Relaxed structures from a DFT study of TaBr2 adsorbed on N-terminated ε-TaN(10-11)

They can include metastable forms and reference structures, such as a clean host or a free molecule. Learned potentials proposed many of the starting structures, and made any amorphous part.

A slab (Br2N48Ta49), relaxed in rev-vdW-DF2 with the first 56 atoms held:
99
Lattice="10.7408 0 0 0 10.4199 0 0 0 25" pbc="T T F"
N 3.712 1.023 6
N 9.083 3.628 6
N 3.712 6.233 6
N 9.083 8.838 6
Ta 5.541 0 6.553
Ta 0.17 2.605 6.553
Ta 5.541 5.21 6.553
Ta 0.17 7.815 6.553
Ta 2.224 0 6.961
N 7.594 0.559 6.961
Ta 7.594 2.605 6.961
N 2.224 3.164 6.961
Ta 2.224 5.21 6.961
N 7.594 5.769 6.961
Ta 7.594 7.815 6.961
N 2.224 8.374 6.961
Ta 9.648 0 7.369
Ta 4.277 2.605 7.369
Ta 9.648 5.21 7.369
Ta 4.277 7.815 7.369
N 0.735 1.023 7.922
N 6.106 3.628 7.922
N 0.735 6.233 7.922
N 6.106 8.838 7.922
N 5.292 1.023 8.447
N 10.662 3.628 8.447
N 5.292 6.233 8.447
N 10.662 8.838 8.447
Ta 7.12 0 9
Ta 1.75 2.605 9
Ta 7.12 5.21 9
Ta 1.75 7.815 9
Ta 3.803 0 9.408
N 9.174 0.559 9.408
Ta 9.174 2.605 9.408
N 3.803 3.164 9.408
Ta 3.803 5.21 9.408
N 9.174 5.769 9.408
Ta 9.174 7.815 9.408
N 3.803 8.374 9.408
Ta 0.486 0 9.816
Ta 5.857 2.605 9.816
Ta 0.486 5.21 9.816
Ta 5.857 7.815 9.816
N 2.315 1.023 10.369
N 7.685 3.628 10.369
N 2.315 6.233 10.369
N 7.685 8.838 10.369
N 6.872 1.023 10.894
N 1.501 3.628 10.894
N 6.872 6.233 10.894
N 1.501 8.838 10.894
Ta 8.7 0 11.447
Ta 3.33 2.605 11.447
Ta 8.7 5.21 11.447
Ta 3.33 7.815 11.447
Ta 0.027 2.581 11.849
N 0.007 5.759 11.847
N 5.394 8.379 11.832
N 0.012 0.541 11.857
N 5.387 3.166 11.859
Ta 5.394 5.207 11.864
Ta 0.013 7.801 11.853
Ta 5.394 10.411 11.858
Ta 2.069 0.008 12.266
Ta 7.445 2.605 12.268
Ta 2.056 5.2 12.261
Ta 7.444 7.804 12.287
N 3.904 1.024 12.81
N 9.286 3.616 12.788
N 3.877 6.224 12.783
N 9.265 8.824 12.817
N 8.413 0.998 13.337
N 3.051 3.615 13.341
N 3.034 8.826 13.339
N 8.433 6.197 13.357
Ta 4.977 2.639 13.939
Ta 10.353 5.199 13.922
Ta 4.901 7.837 13.862
Ta 10.366 10.409 13.93
Ta 1.498 7.781 14.249
Ta 6.862 0.024 14.276
N 1.642 0.589 14.318
Ta 1.506 2.6 14.27
N 7.025 3.201 14.328
Ta 6.907 5.207 14.304
N 1.619 5.757 14.337
N 6.976 8.403 14.347
Ta 3.735 0.042 14.609
Ta 9.104 2.633 14.598
Ta 3.695 5.26 14.59
Ta 9.075 7.783 14.703
N 0.063 8.781 15.112
N 5.386 1.019 15.15
N 0.009 3.566 15.163
N 5.351 6.234 15.289
Ta 6.303 7.665 16.216
Br 8.595 8.392 17.251
Br 5.147 7.733 18.411

A slab (Br2N48Ta49), relaxed in rev-vdW-DF2 with the first 56 atoms held:
99
Lattice="10.7408 0 0 0 10.4199 0 0 0 25" pbc="T T F"
N 3.712 1.023 6
N 9.083 3.628 6
N 3.712 6.233 6
N 9.083 8.838 6
Ta 5.541 0 6.553
Ta 0.17 2.605 6.553
Ta 5.541 5.21 6.553
Ta 0.17 7.815 6.553
Ta 2.224 0 6.961
N 7.594 0.559 6.961
Ta 7.594 2.605 6.961
N 2.224 3.164 6.961
Ta 2.224 5.21 6.961
N 7.594 5.769 6.961
Ta 7.594 7.815 6.961
N 2.224 8.374 6.961
Ta 9.648 0 7.369
Ta 4.277 2.605 7.369
Ta 9.648 5.21 7.369
Ta 4.277 7.815 7.369
N 0.735 1.023 7.922
N 6.106 3.628 7.922
N 0.735 6.233 7.922
N 6.106 8.838 7.922
N 5.292 1.023 8.447
N 10.662 3.628 8.447
N 5.292 6.233 8.447
N 10.662 8.838 8.447
Ta 7.12 0 9
Ta 1.75 2.605 9
Ta 7.12 5.21 9
Ta 1.75 7.815 9
Ta 3.803 0 9.408
N 9.174 0.559 9.408
Ta 9.174 2.605 9.408
N 3.803 3.164 9.408
Ta 3.803 5.21 9.408
N 9.174 5.769 9.408
Ta 9.174 7.815 9.408
N 3.803 8.374 9.408
Ta 0.486 0 9.816
Ta 5.857 2.605 9.816
Ta 0.486 5.21 9.816
Ta 5.857 7.815 9.816
N 2.315 1.023 10.369
N 7.685 3.628 10.369
N 2.315 6.233 10.369
N 7.685 8.838 10.369
N 6.872 1.023 10.894
N 1.501 3.628 10.894
N 6.872 6.233 10.894
N 1.501 8.838 10.894
Ta 8.7 0 11.447
Ta 3.33 2.605 11.447
Ta 8.7 5.21 11.447
Ta 3.33 7.815 11.447
Ta 5.399 10.394 11.848
N 0.015 0.555 11.852
Ta 0.028 2.592 11.853
N 5.386 3.158 11.851
Ta 5.379 5.202 11.862
N 0.005 5.764 11.858
Ta 0.018 7.808 11.854
N 5.387 8.355 11.863
Ta 7.439 2.605 12.263
Ta 2.051 5.211 12.286
Ta 7.438 7.815 12.266
Ta 2.076 10.418 12.263
N 3.921 1.006 12.785
N 9.28 3.627 12.795
N 3.875 6.235 12.807
N 9.267 8.847 12.781
N 8.419 1.01 13.327
N 3.071 3.59 13.323
N 3.05 8.819 13.324
N 8.399 6.214 13.398
Ta 10.339 0.022 13.928
Ta 4.999 2.574 13.923
Ta 10.282 5.219 13.898
Ta 4.973 7.79 13.934
N 1.665 0.551 14.336
Ta 1.573 2.569 14.303
N 7.015 3.167 14.33
Ta 6.832 5.172 14.268
Ta 1.499 7.876 14.272
N 6.973 8.4 14.32
Ta 6.892 10.411 14.268
N 1.559 5.826 14.394
Ta 3.73 0.028 14.597
Ta 9.128 2.62 14.582
Ta 9.041 7.93 14.628
Ta 3.693 5.145 14.663
N 0.022 8.832 15.149
N 5.39 0.959 15.159
N 5.361 6.149 15.162
N 0.023 3.597 15.3
Ta 1.384 4.763 16.217
Br 9.584 6.152 16.548
Br 2.101 4.457 18.538

A slab (Br2N48Ta49), relaxed in rev-vdW-DF2 with the first 56 atoms held:
99
Lattice="10.7408 0 0 0 10.4199 0 0 0 25" pbc="T T F"
N 3.712 1.023 6
N 9.083 3.628 6
N 3.712 6.233 6
N 9.083 8.838 6
Ta 5.541 0 6.553
Ta 0.17 2.605 6.553
Ta 5.541 5.21 6.553
Ta 0.17 7.815 6.553
Ta 2.224 0 6.961
N 7.594 0.559 6.961
Ta 7.594 2.605 6.961
N 2.224 3.164 6.961
Ta 2.224 5.21 6.961
N 7.594 5.769 6.961
Ta 7.594 7.815 6.961
N 2.224 8.374 6.961
Ta 9.648 0 7.369
Ta 4.277 2.605 7.369
Ta 9.648 5.21 7.369
Ta 4.277 7.815 7.369
N 0.735 1.023 7.922
N 6.106 3.628 7.922
N 0.735 6.233 7.922
N 6.106 8.838 7.922
N 5.292 1.023 8.447
N 10.662 3.628 8.447
N 5.292 6.233 8.447
N 10.662 8.838 8.447
Ta 7.12 0 9
Ta 1.75 2.605 9
Ta 7.12 5.21 9
Ta 1.75 7.815 9
Ta 3.803 0 9.408
N 9.174 0.559 9.408
Ta 9.174 2.605 9.408
N 3.803 3.164 9.408
Ta 3.803 5.21 9.408
N 9.174 5.769 9.408
Ta 9.174 7.815 9.408
N 3.803 8.374 9.408
Ta 0.486 0 9.816
Ta 5.857 2.605 9.816
Ta 0.486 5.21 9.816
Ta 5.857 7.815 9.816
N 2.315 1.023 10.369
N 7.685 3.628 10.369
N 2.315 6.233 10.369
N 7.685 8.838 10.369
N 6.872 1.023 10.894
N 1.501 3.628 10.894
N 6.872 6.233 10.894
N 1.501 8.838 10.894
Ta 8.7 0 11.447
Ta 3.33 2.605 11.447
Ta 8.7 5.21 11.447
Ta 3.33 7.815 11.447
N 0.022 0.569 11.806
Ta 5.383 10.413 11.839
Ta 0.013 2.601 11.857
N 5.386 3.158 11.858
Ta 5.39 5.197 11.855
N 0.012 5.77 11.864
Ta 0.016 7.814 11.868
N 5.379 8.375 11.855
Ta 7.452 2.618 12.279
Ta 2.067 5.215 12.267
Ta 7.436 7.804 12.252
Ta 2.08 10.405 12.263
N 3.921 1.018 12.796
N 9.27 3.628 12.824
N 3.896 6.23 12.789
N 9.259 8.843 12.791
N 8.422 1.008 13.306
N 3.043 3.606 13.345
N 8.412 6.194 13.371
N 3.009 8.783 13.357
Ta 10.364 0.041 13.856
Ta 5.007 2.599 13.946
Ta 10.376 5.209 13.935
Ta 4.952 7.838 13.915
N 1.655 0.57 14.299
Ta 1.501 2.583 14.254
N 7.004 3.205 14.321
Ta 6.841 5.209 14.269
N 1.632 5.865 14.316
Ta 1.402 7.881 14.33
N 6.955 8.366 14.252
Ta 7.003 10.376 14.415
Ta 3.768 0.021 14.605
Ta 3.713 5.251 14.593
Ta 8.995 7.869 14.633
Ta 9.083 2.527 14.688
N 0.034 3.574 15.124
N 5.407 0.956 15.17
N 5.344 6.195 15.159
N 10.667 8.961 15.363
Ta 9.214 10.168 16.323
Br 8.358 7.898 17.285
Br 8.876 2.068 17.38

A slab (Br2N48Ta49), relaxed in rev-vdW-DF2 with the first 56 atoms held:
99
Lattice="10.7408 0 0 0 10.4199 0 0 0 25" pbc="T T F"
N 3.712 1.023 6
N 9.083 3.628 6
N 3.712 6.233 6
N 9.083 8.838 6
Ta 5.541 0 6.553
Ta 0.17 2.605 6.553
Ta 5.541 5.21 6.553
Ta 0.17 7.815 6.553
Ta 2.224 0 6.961
N 7.594 0.559 6.961
Ta 7.594 2.605 6.961
N 2.224 3.164 6.961
Ta 2.224 5.21 6.961
N 7.594 5.769 6.961
Ta 7.594 7.815 6.961
N 2.224 8.374 6.961
Ta 9.648 0 7.369
Ta 4.277 2.605 7.369
Ta 9.648 5.21 7.369
Ta 4.277 7.815 7.369
N 0.735 1.023 7.922
N 6.106 3.628 7.922
N 0.735 6.233 7.922
N 6.106 8.838 7.922
N 5.292 1.023 8.447
N 10.662 3.628 8.447
N 5.292 6.233 8.447
N 10.662 8.838 8.447
Ta 7.12 0 9
Ta 1.75 2.605 9
Ta 7.12 5.21 9
Ta 1.75 7.815 9
Ta 3.803 0 9.408
N 9.174 0.559 9.408
Ta 9.174 2.605 9.408
N 3.803 3.164 9.408
Ta 3.803 5.21 9.408
N 9.174 5.769 9.408
Ta 9.174 7.815 9.408
N 3.803 8.374 9.408
Ta 0.486 0 9.816
Ta 5.857 2.605 9.816
Ta 0.486 5.21 9.816
Ta 5.857 7.815 9.816
N 2.315 1.023 10.369
N 7.685 3.628 10.369
N 2.315 6.233 10.369
N 7.685 8.838 10.369
N 6.872 1.023 10.894
N 1.501 3.628 10.894
N 6.872 6.233 10.894
N 1.501 8.838 10.894
Ta 8.7 0 11.447
Ta 3.33 2.605 11.447
Ta 8.7 5.21 11.447
Ta 3.33 7.815 11.447
Ta 0.028 2.578 11.849
N 5.391 8.386 11.839
Ta 5.386 0.002 11.852
N 0.008 0.542 11.856
N 5.386 3.163 11.857
Ta 5.396 5.207 11.861
N 0.014 5.763 11.851
Ta 0.014 7.805 11.856
Ta 7.443 2.598 12.271
Ta 2.069 5.207 12.267
Ta 7.443 7.81 12.269
Ta 2.059 10.418 12.265
N 3.888 1.024 12.804
N 9.287 3.611 12.787
N 3.899 6.242 12.788
N 9.263 8.834 12.797
N 8.438 6.181 13.329
N 3.031 8.826 13.34
N 8.4 0.982 13.359
N 3.053 3.618 13.351
Ta 4.981 2.642 13.932
Ta 10.37 5.192 13.92
Ta 4.917 7.885 13.886
Ta 10.356 10.395 13.93
Ta 6.846 0.039 14.344
N 1.619 0.576 14.317
Ta 1.505 2.59 14.264
N 7.032 3.19 14.33
Ta 6.903 5.203 14.286
N 1.647 5.791 14.328
Ta 1.483 7.798 14.28
N 6.991 8.398 14.286
Ta 3.709 0.046 14.605
Ta 9.107 2.628 14.591
Ta 3.754 5.29 14.584
Ta 9.073 7.736 14.659
N 5.317 1.049 15.16
N 0.019 3.572 15.151
N 10.723 8.757 15.166
N 5.39 6.303 15.294
Ta 6.654 7.589 16.203
Br 7.429 9.965 17.043
Br 7.012 6.35 18.312
